Relaxed structures: P4/mmm MnGa(001) on Fm-3m TiN(100)

5 cells of MnGa(001) on 4 of TiN(100), with [2-10] along [011]; the film is strained by −3.2% and −3.2% in the plane and +3.5% along its normal. The learned potential PET-MAD placed the film on the substrate, for up to three pairs of terminations. DFT then relaxed up to 6 Å on each side of the interface, with the rest of the substrate held and the rest of the film rigid, and the same atoms of each slab alone.

The interface (20 Ga, 20 Mn, 24 N and 24 Ti atoms), relaxed in r2SCAN+rVV10:
88
Lattice="5.9858 0 0 0 5.9858 0 0 0 40.32" pbc="T T F"
N 0.001 0 7.217
N 2.994 0 7.217
N 0.001 2.993 7.217
N 2.994 2.993 7.217
Ti 1.496 1.494 7.399
Ti 4.489 1.494 7.399
Ti 1.496 4.487 7.399
Ti 4.489 4.487 7.399
N 1.496 1.495 9.38
N 4.489 1.495 9.38
Ti 2.991 2.991 9.4
Ti 5.984 2.991 9.4
N 1.496 4.488 9.38
N 4.489 4.488 9.38
Ti 2.991 5.984 9.4
Ti 5.984 5.984 9.4
Ti 1.494 1.496 11.48
Ti 4.487 1.496 11.48
N -0.001 2.992 11.51
N 2.992 2.992 11.51
Ti 1.494 4.489 11.48
Ti 4.487 4.489 11.48
N -0.001 5.984 11.51
N 2.992 5.984 11.51
Ti 0.004 0.013 13.63
N 1.494 1.495 13.593
N 4.487 1.495 13.598
Ti 2.984 2.978 13.63
Ti 5.97 2.998 13.63
N 1.494 4.488 13.589
N 4.487 4.488 13.593
Ti 3.004 5.978 13.63
N 5.984 0 15.726
Ti 1.493 1.495 15.708
Ti 4.487 1.495 15.724
N 2.989 2.99 15.726
N 5.981 2.993 15.726
Ti 1.494 4.488 15.711
Ti 4.487 4.488 15.708
N 2.992 5.983 15.726
Ti 0.074 0.068 17.774
Ti 2.912 2.921 17.774
Ti 5.912 3.069 17.773
N 1.493 4.488 17.823
Ti 3.06 5.907 17.774
N 1.493 1.495 17.923
N 4.486 1.495 17.864
N 4.486 4.488 17.922
Mn 4.486 1.496 19.904
Mn 1.98 0.324 20.195
Mn 1.011 2.662 20.195
Mn 3.32 4.003 20.192
Mn 5.658 4.971 20.197
Ga 0.255 0.897 22.015
Ga 2.736 2.09 22.015
Ga 5.084 3.246 22.015
Ga 1.496 4.486 22.009
Ga 3.891 5.727 22.015
Mn 2.091 0.296 23.878
Mn 4.488 1.493 23.912
Mn 0.899 2.69 23.877
Mn 3.291 3.89 23.878
Mn 5.685 5.082 23.877
Ga 0.298 0.895 25.733
Ga 2.692 2.092 25.733
Ga 5.086 3.289 25.733
Ga 1.495 4.486 25.733
Ga 3.889 5.683 25.733
Mn 2.093 0.296 27.618
Mn 4.488 1.493 27.618
Mn 0.896 2.69 27.618
Mn 3.291 3.888 27.618
Mn 5.685 5.085 27.618
Ga 0.298 0.895 29.503
Ga 2.692 2.092 29.503
Ga 5.086 3.289 29.503
Ga 1.495 4.486 29.503
Ga 3.889 5.683 29.503
Mn 2.093 0.296 31.389
Mn 4.488 1.493 31.389
Mn 0.896 2.69 31.389
Mn 3.291 3.888 31.389
Mn 5.685 5.085 31.389
Ga 0.298 0.895 33.274
Ga 2.692 2.092 33.274
Ga 5.086 3.289 33.274
Ga 1.495 4.486 33.274
Ga 3.889 5.683 33.274

The strained slab of P4/mmm MnGa(001) alone (20 Ga and 20 Mn atoms), relaxed in r2SCAN+rVV10:
40
Lattice="5.9858 0 0 0 5.9858 0 0 0 26.88" pbc="T T F"
Mn 2.1 0.3 6.831
Mn 4.495 1.498 6.831
Mn 0.903 2.695 6.831
Mn 3.297 3.892 6.831
Mn 5.692 5.089 6.831
Ga 0.304 0.899 8.759
Ga 2.699 2.096 8.759
Ga 5.093 3.293 8.759
Ga 1.501 4.491 8.759
Ga 3.896 5.688 8.759
Mn 2.1 0.3 10.627
Mn 4.494 1.498 10.627
Mn 0.903 2.695 10.627
Mn 3.297 3.892 10.627
Mn 5.691 5.089 10.627
Ga 0.304 0.899 12.497
Ga 2.699 2.096 12.497
Ga 5.093 3.293 12.497
Ga 1.501 4.49 12.497
Ga 3.896 5.688 12.497
Mn 2.1 0.3 14.383
Mn 4.494 1.498 14.383
Mn 0.903 2.695 14.383
Mn 3.297 3.892 14.383
Mn 5.691 5.089 14.383
Ga 0.304 0.899 16.268
Ga 2.699 2.096 16.268
Ga 5.093 3.293 16.268
Ga 1.501 4.49 16.268
Ga 3.896 5.688 16.268
Mn 2.1 0.3 18.153
Mn 4.494 1.498 18.153
Mn 0.903 2.695 18.153
Mn 3.297 3.892 18.153
Mn 5.691 5.089 18.153
Ga 0.304 0.899 20.038
Ga 2.699 2.096 20.038
Ga 5.093 3.293 20.038
Ga 1.501 4.49 20.038
Ga 3.896 5.688 20.038
